Relaxed structures from a DFT study of these cases:
- an O vacancy with added F near the interface of amorphous HfO2 on amorphous In3GaZn2O8
- an O vacancy near the interface of amorphous HfO2 on amorphous In3GaZn2O8

They can include metastable forms and reference structures, such as a clean host or a free molecule. Learned potentials proposed many of the starting structures, and made any amorphous part.

A periodic cell (FGa10Hf40In30O159Zn20, charge +1), relaxed in r2SCAN:
260
Lattice="11 0 0 0 11 0 0 0 26.6804" pbc="T T T"
O 4.348 5.736 0.333
In 1.73 9.248 0.266
O 5.077 0.001 0.516
Ga 0.844 4.077 0.743
O 3.478 8.254 0.729
O 10.513 5.385 0.91
In 9.633 1.827 0.953
Zn 5.07 1.869 1.08
O 0.409 7.779 1.129
O 7.006 5.289 1.429
Zn 6.909 7.379 1.425
O 7.423 9.646 1.48
O 8.857 7.33 1.59
In 9.617 9.379 1.793
O 0.581 2.608 1.91
O 0.702 10.208 1.904
In 1.881 0.951 1.991
O 1.945 5.04 1.988
In 4.87 9.496 1.96
In 3.663 6.497 2.116
Zn 7.221 0.412 2.267
In 8.885 5.248 2.337
O 3.572 2.156 2.411
Ga 0.736 6.445 2.405
O 9.234 0.397 2.476
O 6.418 2.26 2.522
Zn 5.926 4.107 2.455
O 9.139 3.185 2.77
O 5.392 7.598 2.763
O 3.136 10.405 2.93
Zn 3.029 3.79 3.295
O 2.118 7.325 3.302
O 4.603 5.009 3.474
O 5.796 10.696 3.542
O 10.515 5.895 3.666
In 1.546 9.239 3.696
Zn 4.264 0.858 3.81
O 10.27 9.076 3.89
Zn 7.745 2.418 3.974
In 10.994 3.392 3.976
O 0.697 1.275 4.239
O 7.896 5.607 4.242
In 9.954 0.121 4.497
In 5.78 6.566 4.66
In 9.244 7.362 4.661
O 1.864 3.908 4.804
O 7.291 8.081 4.887
O 8.017 0.677 4.957
In 6.651 9.933 5.32
O 3.514 1.341 5.469
O 9.801 3.651 5.647
O 7.061 3.081 5.693
O 3.849 6.897 5.677
O 1.865 9.29 5.752
Ga 8.094 4.638 5.86
In 1.557 1.185 6.192
In 2.619 5.253 6.205
O 4.757 9.696 6.339
O 6.323 5.498 6.366
O 10.687 0.039 6.493
O 9.911 7.912 6.55
Ga 3.365 8.456 6.516
Ga 4.258 0.402 6.879
Zn 5.499 3.578 6.862
Zn 0.323 9.162 6.944
In 7.638 1.411 6.97
O 7.472 10.334 7.216
O 5.569 1.555 7.406
O 3.827 4.222 7.501
O 8.815 5.289 7.473
O 1.026 5.525 7.465
In 10.592 3.972 7.657
O 2.737 0.305 7.892
O 0.873 2.255 7.907
Ga 9.165 7.031 7.937
O 9.097 2.304 8.096
Zn 6.382 6.049 8.17
O 2.857 8.086 8.261
In 10.382 0.591 8.524
O 6.336 4.07 8.803
O 7.559 7.54 8.764
O 0.491 9.749 8.834
Zn 1.496 6.722 8.951
In 7.018 9.654 9.093
Zn 2.158 1.914 9.335
O 10.434 6.999 9.288
Zn 5.405 1.291 9.397
In 4.317 4.457 9.548
In 2.642 9.786 9.502
O 4.968 10.359 9.619
O 7.274 1.19 9.681
In 8.025 3.361 9.741
O 10.07 4.207 9.801
O 5.305 6.418 9.834
O 9.059 10.002 9.755
O 3.994 2.434 9.879
O 2.668 5.676 10.233
Ga 10.527 8.781 10.237
O 10.506 1.178 10.502
O 2.328 0.427 10.744
O 1.326 8.068 10.701
Ga 9.833 5.863 10.772
In 7.05 7.048 10.985
In 8.594 0.572 11.142
In 3.829 7.179 11.132
O 1.684 2.954 11.19
O 8.03 5.22 11.176
O 6.666 9.091 11.191
O 9.189 7.612 11.336
In 10.637 3.008 11.598
O 3.564 9.13 11.644
Ga 5.16 10.127 11.578
O 8.515 2.631 11.762
Zn 0.799 0.367 11.882
In 3.574 1.925 11.917
O 4.091 4.087 12.065
In 2.059 4.793 12.094
O 10.777 9.692 12.129
O 5.451 0.9 12.243
O 10.894 5.201 12.182
O 5.489 6.755 12.566
In 1.44 8.358 12.765
Zn 8.063 4.16 12.907
F 7.992 10.673 12.934
In 9.277 8.638 13.136
O 10.823 1.487 13.172
O 2.669 6.589 13.16
Ga 5.024 5.09 13.257
O 2.63 0.979 13.554
O 5.242 9.89 13.704
O 6.404 4.029 13.798
O 10.843 7.435 13.868
O 1.287 3.907 13.951
Zn 5.903 8.074 13.988
O 7.78 7.826 14.167
Hf 6.28 0.527 14.261
O 9.21 4.57 14.407
Hf 0.014 5.523 14.396
Zn 3.395 10.362 14.352
Hf 1.235 2.018 14.694
O 2.275 8.762 14.669
Zn 9.85 0.744 14.791
O 4.345 5.299 14.992
O 5.118 1.946 15.11
O 8.076 0.462 15.266
Hf 3.159 6.99 15.353
O 0.53 10.94 15.39
Zn 8.309 6.718 15.608
O 10.483 2.447 15.679
O 4.92 7.986 15.668
Hf 5.808 3.917 15.788
O 1.522 5.887 15.846
O 10.017 5.941 16.249
O 5.896 10.819 16.209
O 2.473 2.373 16.251
O 7.475 2.783 16.338
O 3.142 10.711 16.297
Hf 9.249 3.854 16.442
O 6.954 5.458 16.379
Hf 1.39 9.724 16.7
Hf 4.327 1.21 16.907
O 7.639 7.944 17.064
Hf 5.814 8.948 17.214
Hf 7.776 0.904 17.28
O 2.513 7.841 17.275
O 4.672 3.414 17.364
O 10.807 8.291 17.368
O 0.136 4.122 17.602
O 9.476 10.694 17.612
Hf 0.659 6.419 17.666
Hf 2.012 3.328 17.927
O 9.223 2.086 18.221
O 8.618 4.657 18.208
O 5.968 1.295 18.335
Hf 9.049 8.818 18.333
Hf 7.08 6.039 18.362
O 5.311 7.411 18.433
O 4.499 9.934 18.522
O 7.234 10.04 18.518
O 1.294 10.677 18.473
O 3.362 1.897 18.698
O 2.192 5.193 18.723
O 0.887 2.14 19.12
Hf 10.476 0.575 19.218
Hf 10.042 3.687 19.438
O 5.976 4.844 19.36
Hf 3.611 8.169 19.395
Hf 5.249 3.022 19.465
O 10.681 5.884 19.5
O 8.352 7.203 19.495
O 1.493 7.732 19.736
O 10.015 9.512 19.979
Hf 5.913 10.724 20.047
Hf 2.498 0.685 20.111
O 6.83 2.459 20.524
Hf 1.527 5.789 20.649
O 4.521 1.048 20.739
O 9.818 1.948 20.691
O 8.707 4.514 20.725
O 3.627 6.594 20.662
O 2.717 9.72 20.741
O 5.083 9.054 20.908
O 0.628 0.195 21.002
O 0.48 3.999 21.035
O 4.274 3.701 21.143
Hf 9.298 6.354 21.15
Hf 0.703 9.085 21.197
O 7.342 10.668 21.393
O 2.292 1.932 21.729
O 0.106 6.99 21.879
Hf 7.502 3.495 22.016
Hf 0.302 2.146 22.09
O 8.036 7.617 22.099
Hf 4.399 5.501 22.224
O 6.412 5.207 22.392
O 2.26 5.641 22.539
Hf 3.909 9.138 22.603
Hf 4.154 2.157 22.66
Hf 8.208 9.531 22.676
O 1.965 8.569 22.822
O 10.224 9.405 22.792
O 4.197 0.036 23.12
O 8.859 5.359 23.082
O 6.196 2.364 23.261
O 8.92 2.604 23.275
O 4.805 7.371 23.277
O 4.039 4.058 23.628
O 0.604 0.673 23.724
O 0.45 3.254 23.815
Hf 7.263 6.588 23.811
Hf 1.358 6.871 23.836
O 7.272 8.648 24.272
O 8.622 10.917 24.261
Hf 9.739 4.202 24.546
O 3.222 1.839 24.563
Hf 7.532 1.7 24.684
Hf 10.515 10.246 24.696
O 6.14 0.187 24.924
O 10.936 5.908 24.904
O 3.749 9.198 24.862
O 5.762 5.791 25.004
O 2.808 6.302 25.057
O 0.591 8.501 25.243
Hf 4.133 0.12 25.266
Hf 1.183 1.891 25.27
O 8.053 3.508 25.485
O 8.409 6.265 25.497
Hf 3.87 4.308 25.602
Hf 4.491 7.378 25.6
Hf 7.285 9.888 26.084
O 10.851 0.561 26.204
O 10.607 3.117 26.197
O 9.293 9.144 26.221
O 2.177 3.505 26.285
Zn 6.769 4.681 26.304
O 5.305 3.14 26.353
Hf 10.035 7.108 26.358
O 2.391 0.308 26.511
O 7.933 0.962 26.648
O 6.046 8.286 26.567

A periodic cell (FGa10Hf40In30O159Zn20, net moment 1 μB), relaxed in r2SCAN:
260
Lattice="11 0 0 0 11 0 0 0 26.6804" pbc="T T T"
O 4.331 5.731 0.323
In 1.721 9.252 0.271
O 5.07 10.991 0.5
Ga 0.826 4.079 0.739
O 3.472 8.252 0.718
O 10.49 5.38 0.891
In 9.613 1.83 0.952
Zn 5.062 1.86 1.079
O 0.406 7.766 1.114
O 6.989 5.285 1.423
Zn 6.897 7.378 1.42
O 7.41 9.65 1.473
O 8.846 7.329 1.564
In 9.607 9.375 1.795
O 0.557 2.608 1.892
O 0.692 10.199 1.899
In 1.851 0.953 2.026
O 1.93 5.036 1.986
In 4.855 9.498 1.962
In 3.656 6.49 2.114
Zn 7.218 0.396 2.311
In 8.871 5.253 2.331
O 3.558 2.155 2.402
Ga 0.73 6.448 2.405
O 9.227 0.394 2.47
O 6.405 2.249 2.519
Zn 5.924 4.101 2.471
O 9.12 3.187 2.756
O 5.384 7.596 2.751
O 3.125 10.404 2.93
Zn 3.019 3.785 3.304
O 2.114 7.327 3.294
O 4.59 5.007 3.471
O 5.783 10.684 3.547
O 10.506 5.888 3.657
In 1.54 9.238 3.715
Zn 4.263 0.865 3.803
O 10.263 9.067 3.885
Zn 7.74 2.424 3.974
In 10.974 3.402 3.971
O 0.699 1.277 4.214
O 7.882 5.605 4.234
In 9.953 0.118 4.499
In 5.771 6.569 4.66
In 9.239 7.36 4.676
O 1.851 3.887 4.817
O 8.01 0.678 4.949
O 7.282 8.079 4.886
In 6.646 9.93 5.335
O 3.516 1.353 5.46
O 9.786 3.66 5.649
O 7.047 3.085 5.689
O 3.848 6.896 5.682
O 1.867 9.265 5.768
Ga 8.08 4.645 5.861
In 1.553 1.248 6.181
In 2.608 5.254 6.204
O 6.313 5.498 6.368
O 4.754 9.699 6.358
O 10.703 0.063 6.49
Ga 3.37 8.448 6.535
O 9.902 7.936 6.56
Ga 4.249 0.41 6.872
Zn 5.486 3.582 6.86
Zn 0.323 9.182 6.948
In 7.634 1.42 6.964
O 7.478 10.342 7.224
O 5.562 1.559 7.41
O 3.808 4.213 7.502
O 8.806 5.309 7.473
O 1.014 5.543 7.463
In 10.579 3.991 7.659
O 2.729 0.334 7.891
O 0.865 2.281 7.916
Ga 9.159 7.05 7.944
O 9.085 2.318 8.103
Zn 6.382 6.059 8.168
O 2.874 8.088 8.291
In 10.378 0.606 8.521
O 6.326 4.082 8.805
O 7.552 7.552 8.774
O 0.492 9.762 8.842
Zn 1.487 6.732 8.949
In 7.012 9.667 9.101
Zn 2.157 1.932 9.334
O 10.43 7.011 9.296
Zn 5.393 1.298 9.393
In 4.308 4.469 9.542
In 2.637 9.813 9.494
O 4.949 10.366 9.636
O 7.26 1.193 9.693
In 8.012 3.367 9.745
O 10.058 4.221 9.81
O 5.296 6.431 9.83
O 9.056 10.007 9.763
O 3.991 2.447 9.892
O 2.658 5.682 10.24
Ga 10.526 8.79 10.242
O 10.498 1.189 10.504
O 1.329 8.074 10.714
O 2.325 0.443 10.751
Ga 9.823 5.875 10.78
In 7.036 7.059 10.988
In 8.587 0.578 11.146
In 3.809 7.215 11.094
O 1.675 2.966 11.203
O 8.018 5.231 11.187
O 6.657 9.104 11.206
O 9.181 7.622 11.344
In 10.628 3.02 11.595
Ga 5.149 10.14 11.587
O 3.552 9.146 11.689
O 8.508 2.639 11.772
Zn 0.788 0.376 11.876
In 3.565 1.936 11.924
O 4.076 4.091 12.085
In 2.052 4.809 12.101
O 10.773 9.701 12.138
O 10.886 5.215 12.195
O 5.442 0.911 12.261
O 5.458 6.77 12.561
In 1.435 8.374 12.778
Zn 8.058 4.173 12.909
F 7.979 10.688 12.949
In 9.263 8.651 13.139
O 10.82 1.497 13.176
O 2.636 6.595 13.201
Ga 5.014 5.106 13.258
O 2.626 0.992 13.569
O 5.238 9.901 13.726
O 6.399 4.05 13.804
O 10.83 7.454 13.885
O 1.279 3.92 13.965
Zn 5.888 8.079 13.981
O 7.764 7.826 14.167
Hf 6.275 0.536 14.262
O 9.204 4.587 14.415
Hf 0.011 5.54 14.401
Zn 3.387 10.368 14.352
Hf 1.226 2.032 14.692
O 2.26 8.775 14.695
Zn 9.841 0.751 14.785
O 4.339 5.305 14.999
O 5.114 1.958 15.115
O 8.072 0.469 15.275
Hf 3.15 6.99 15.353
O 0.52 10.95 15.399
Zn 8.303 6.722 15.603
O 10.471 2.453 15.683
O 4.91 7.991 15.67
Hf 5.801 3.926 15.788
O 1.515 5.894 15.863
O 5.891 10.831 16.218
O 2.465 2.382 16.254
O 7.469 2.792 16.342
O 10.011 5.952 16.258
O 3.137 10.723 16.303
Hf 9.243 3.863 16.44
O 6.945 5.466 16.382
Hf 1.386 9.731 16.693
Hf 4.321 1.22 16.907
O 7.631 7.951 17.063
Hf 5.805 8.954 17.21
Hf 7.767 0.91 17.282
O 2.512 7.847 17.293
O 4.664 3.424 17.367
O 10.801 8.301 17.37
O 0.127 4.125 17.606
O 9.466 10.7 17.614
Hf 0.65 6.43 17.675
Hf 2.003 3.334 17.929
O 9.215 2.089 18.225
O 8.608 4.66 18.208
O 5.959 1.303 18.338
Hf 9.04 8.824 18.331
Hf 7.072 6.046 18.361
O 5.304 7.418 18.433
O 4.491 9.937 18.522
O 7.226 10.045 18.519
O 1.287 10.682 18.475
O 3.354 1.904 18.7
O 2.184 5.198 18.727
O 0.879 2.142 19.119
Hf 10.469 0.578 19.218
Hf 10.033 3.688 19.438
O 5.965 4.854 19.359
Hf 3.594 8.171 19.382
Hf 5.241 3.03 19.465
O 10.67 5.885 19.502
O 8.347 7.208 19.492
O 1.476 7.732 19.734
O 10.004 9.517 19.978
Hf 5.904 10.727 20.047
Hf 2.49 0.687 20.109
O 6.823 2.472 20.522
O 4.513 1.054 20.736
O 9.811 1.949 20.69
O 8.696 4.517 20.719
Hf 1.516 5.791 20.651
O 3.614 6.603 20.66
O 2.71 9.72 20.733
O 5.079 9.061 20.909
O 0.621 0.195 21.001
O 0.47 4.002 21.033
O 4.259 3.707 21.137
Hf 9.288 6.355 21.151
Hf 0.693 9.087 21.196
O 7.338 10.677 21.387
O 2.281 1.936 21.724
O 0.095 6.991 21.878
Hf 7.494 3.504 22.018
Hf 0.292 2.147 22.093
O 8.026 7.619 22.093
Hf 4.388 5.508 22.221
O 6.399 5.213 22.385
O 2.249 5.645 22.536
Hf 3.902 9.139 22.599
Hf 4.143 2.161 22.658
Hf 8.202 9.535 22.669
O 1.957 8.572 22.815
O 10.218 9.404 22.786
O 4.178 0.04 23.112
O 8.844 5.358 23.073
O 6.184 2.368 23.25
O 8.915 2.606 23.267
O 4.8 7.371 23.27
O 4.029 4.063 23.621
O 0.593 0.677 23.721
O 0.442 3.257 23.809
Hf 7.249 6.594 23.81
Hf 1.347 6.877 23.837
O 8.616 10.922 24.244
O 7.263 8.655 24.26
Hf 9.729 4.204 24.544
O 3.213 1.847 24.558
Hf 7.523 1.699 24.675
Hf 10.503 10.246 24.697
O 6.128 0.189 24.908
O 10.924 5.91 24.893
O 3.748 9.198 24.85
O 5.75 5.789 24.999
O 2.798 6.305 25.047
O 0.583 8.503 25.236
Hf 4.119 0.121 25.262
Hf 1.171 1.887 25.275
O 8.032 3.515 25.466
O 8.4 6.266 25.481
Hf 3.857 4.303 25.597
Hf 4.481 7.378 25.6
Hf 7.269 9.895 26.083
O 10.837 0.558 26.199
O 10.588 3.111 26.182
O 9.279 9.146 26.208
O 5.289 3.129 26.341
O 2.157 3.514 26.272
Zn 6.748 4.672 26.304
Hf 10.022 7.111 26.352
O 2.378 0.31 26.497
O 6.045 8.277 26.548
O 7.925 0.964 26.625

A periodic cell (FGa10Hf40In30O159Zn20, charge +1), relaxed in r2SCAN:
260
Lattice="11 0 0 0 11 0 0 0 26.6804" pbc="T T T"
O 4.346 5.75 0.33
In 1.718 9.247 0.253
O 5.057 0.012 0.523
Ga 0.841 4.074 0.739
O 3.468 8.268 0.733
In 9.631 1.819 0.94
O 10.508 5.385 0.904
Zn 5.05 1.871 1.092
O 0.403 7.781 1.131
O 7.003 5.299 1.424
Zn 6.902 7.385 1.415
O 7.405 9.653 1.485
O 8.85 7.338 1.607
In 9.608 9.384 1.783
O 0.596 2.6 1.919
O 0.695 10.211 1.901
In 1.897 0.942 1.965
O 1.942 5.054 1.97
In 4.855 9.513 1.964
In 3.644 6.517 2.102
Zn 7.202 0.412 2.28
In 8.882 5.244 2.326
Zn 5.899 4.12 2.428
Ga 0.726 6.446 2.404
O 9.226 0.398 2.47
O 3.573 2.143 2.46
O 6.426 2.277 2.489
O 9.151 3.183 2.755
O 5.377 7.612 2.756
O 3.117 10.405 2.96
Zn 3.018 3.806 3.276
O 2.101 7.327 3.321
O 4.59 5.028 3.464
O 5.761 10.707 3.563
O 10.5 5.903 3.657
In 1.518 9.241 3.696
Zn 4.211 0.844 3.892
Zn 7.734 2.45 3.934
O 10.257 9.08 3.897
In 0.003 3.36 3.969
O 7.885 5.611 4.234
O 0.686 1.255 4.29
In 9.929 0.123 4.49
In 5.749 6.59 4.636
In 9.214 7.362 4.618
O 1.843 3.973 4.767
O 7.977 0.676 4.902
O 7.272 8.095 4.881
In 6.61 9.93 5.336
O 3.513 1.28 5.588
O 7.005 3.104 5.647
O 9.772 3.669 5.611
O 3.815 6.955 5.695
O 1.802 9.38 5.781
Ga 8.056 4.644 5.85
In 1.537 0.959 6.232
In 2.585 5.298 6.178
O 6.315 5.548 6.337
O 4.755 9.691 6.425
O 9.888 7.79 6.543
Ga 3.309 8.507 6.542
O 10.571 10.997 6.524
In 7.615 1.418 6.861
Zn 5.447 3.591 6.855
Ga 4.295 0.395 7.038
Zn 0.2 9.136 6.95
O 7.47 10.35 7.239
O 5.607 1.586 7.478
O 3.775 4.26 7.481
O 0.992 5.507 7.469
In 10.644 3.899 7.571
O 8.776 5.147 7.553
O 0.826 2.152 7.907
Ga 9.146 6.919 7.938
O 2.721 0.22 7.961
O 9.056 2.288 8.006
Zn 6.219 6.125 8.126
O 2.752 8.098 8.264
In 10.24 0.595 8.589
O 6.23 4.158 8.709
O 7.557 7.457 8.756
O 0.309 9.749 8.86
Zn 1.441 6.695 8.981
In 6.977 9.512 9.072
Zn 2.187 1.883 9.271
O 10.385 6.977 9.311
In 8.051 3.624 9.446
Zn 5.567 1.408 9.514
In 4.239 4.451 9.553
In 2.451 9.738 9.561
O 5.125 10.493 9.576
O 3.991 2.416 9.843
O 10.097 4.194 9.788
O 5.287 6.393 9.853
O 8.896 10.098 9.872
O 7.324 1.79 10.078
O 2.639 5.718 10.264
Ga 10.398 8.79 10.295
O 10.269 1.288 10.577
O 2.173 0.445 10.712
O 1.222 8.098 10.711
Ga 9.833 5.855 10.809
O 1.761 3.028 11.088
In 7.026 6.91 11.073
In 3.846 7.201 11.147
O 6.5 8.916 11.108
O 8.065 5.022 11.234
In 8.419 0.641 11.338
O 9.118 7.56 11.364
In 10.773 3.078 11.523
O 3.511 9.174 11.52
Ga 5.141 10.124 11.531
Zn 0.687 0.358 11.886
In 3.525 1.916 11.889
O 5.394 0.898 12.132
O 4.107 4.09 12.068
In 2.104 4.807 12.163
O 10.909 5.18 12.166
O 10.712 9.685 12.153
O 5.446 6.771 12.579
In 1.411 8.357 12.78
F 7.914 10.278 12.903
O 7.923 1.861 13.049
Zn 8.001 3.873 12.966
O 10.838 1.637 13.089
O 2.707 6.633 13.142
In 9.263 8.585 13.213
Ga 4.959 5.136 13.297
O 2.583 0.951 13.509
O 5.268 9.96 13.641
O 6.372 4.166 13.84
O 10.848 7.371 13.846
O 1.279 3.885 13.94
Zn 5.92 8.157 13.963
O 7.738 7.635 14.081
Hf 6.378 0.648 14.156
Zn 3.446 10.385 14.346
Zn 9.392 1.395 14.392
O 9.184 4.519 14.38
Hf 10.996 5.444 14.41
O 2.269 8.787 14.661
Hf 1.189 1.878 14.761
O 4.301 5.314 15.042
O 5.124 1.963 15.069
O 8.12 0.308 15.28
O 0.594 0.003 15.405
Hf 3.155 7.024 15.385
O 10.431 2.499 15.637
Zn 8.271 6.666 15.597
O 4.925 8.025 15.636
Hf 5.792 3.912 15.785
O 1.504 5.905 15.835
O 2.464 2.38 16.235
O 9.988 5.907 16.246
O 5.929 10.852 16.198
O 7.471 2.729 16.272
O 3.181 10.704 16.293
O 6.978 5.401 16.422
Hf 9.2 3.864 16.484
Hf 1.388 9.758 16.675
Hf 4.371 1.2 16.884
O 7.646 7.938 17.037
Hf 7.804 0.84 17.228
Hf 5.828 8.975 17.184
O 2.545 7.836 17.282
O 10.823 8.276 17.346
O 4.667 3.409 17.371
O 0.141 4.113 17.6
O 9.505 10.671 17.634
Hf 0.658 6.404 17.657
Hf 2.03 3.321 17.92
O 9.244 2.085 18.19
O 5.989 1.289 18.332
O 8.605 4.644 18.255
Hf 9.067 8.798 18.315
Hf 7.054 6.046 18.38
O 5.322 7.412 18.406
O 4.517 9.928 18.516
O 7.25 10.024 18.501
O 1.309 10.675 18.472
O 3.374 1.876 18.682
O 2.196 5.193 18.713
O 0.902 2.134 19.117
Hf 10.488 0.568 19.209
Hf 10.053 3.671 19.438
O 5.969 4.839 19.382
Hf 3.618 8.163 19.369
Hf 5.255 3.002 19.46
O 10.684 5.877 19.5
O 8.35 7.195 19.493
O 1.499 7.724 19.729
O 10.028 9.483 19.975
Hf 5.931 10.724 20.029
Hf 2.51 0.674 20.096
O 6.839 2.454 20.528
Hf 1.535 5.784 20.638
O 4.535 1.045 20.732
O 9.829 1.937 20.685
O 3.637 6.594 20.652
O 2.73 9.709 20.729
O 8.74 4.499 20.758
O 5.1 9.055 20.902
O 0.638 0.184 20.996
O 0.502 3.987 21.03
O 4.277 3.69 21.142
Hf 9.303 6.351 21.144
Hf 0.71 9.077 21.184
O 7.362 10.668 21.375
O 2.303 1.918 21.723
O 0.11 6.981 21.879
Hf 7.498 3.494 22.015
Hf 0.317 2.139 22.076
O 8.035 7.612 22.095
Hf 4.403 5.493 22.21
O 6.414 5.209 22.39
O 2.268 5.64 22.532
Hf 3.918 9.134 22.583
Hf 4.158 2.15 22.654
Hf 8.213 9.527 22.663
O 1.971 8.564 22.816
O 10.227 9.399 22.788
O 4.207 0.03 23.115
O 8.86 5.369 23.099
O 6.197 2.361 23.268
O 8.917 2.604 23.276
O 4.807 7.369 23.277
O 4.042 4.055 23.627
O 0.609 0.667 23.72
O 0.449 3.246 23.811
Hf 7.262 6.592 23.809
Hf 1.357 6.869 23.822
O 7.275 8.652 24.267
O 8.622 10.915 24.252
Hf 9.74 4.196 24.539
O 3.219 1.831 24.558
Hf 7.537 1.698 24.68
Hf 10.514 10.245 24.683
O 6.138 0.186 24.93
O 10.934 5.907 24.902
O 3.739 9.198 24.862
O 5.759 5.79 25.002
O 2.804 6.302 25.055
O 0.584 8.497 25.238
Hf 4.132 0.115 25.26
Hf 1.184 1.889 25.262
O 8.059 3.503 25.493
O 8.399 6.277 25.509
Hf 3.867 4.318 25.597
Hf 4.489 7.382 25.588
Hf 7.286 9.887 26.079
O 10.852 0.56 26.197
O 10.613 3.115 26.2
O 9.292 9.145 26.225
O 2.181 3.499 26.287
Zn 6.771 4.682 26.297
O 5.292 3.157 26.377
Hf 10.035 7.104 26.351
O 2.389 0.309 26.514
O 7.937 0.953 26.64
O 6.039 8.291 26.561
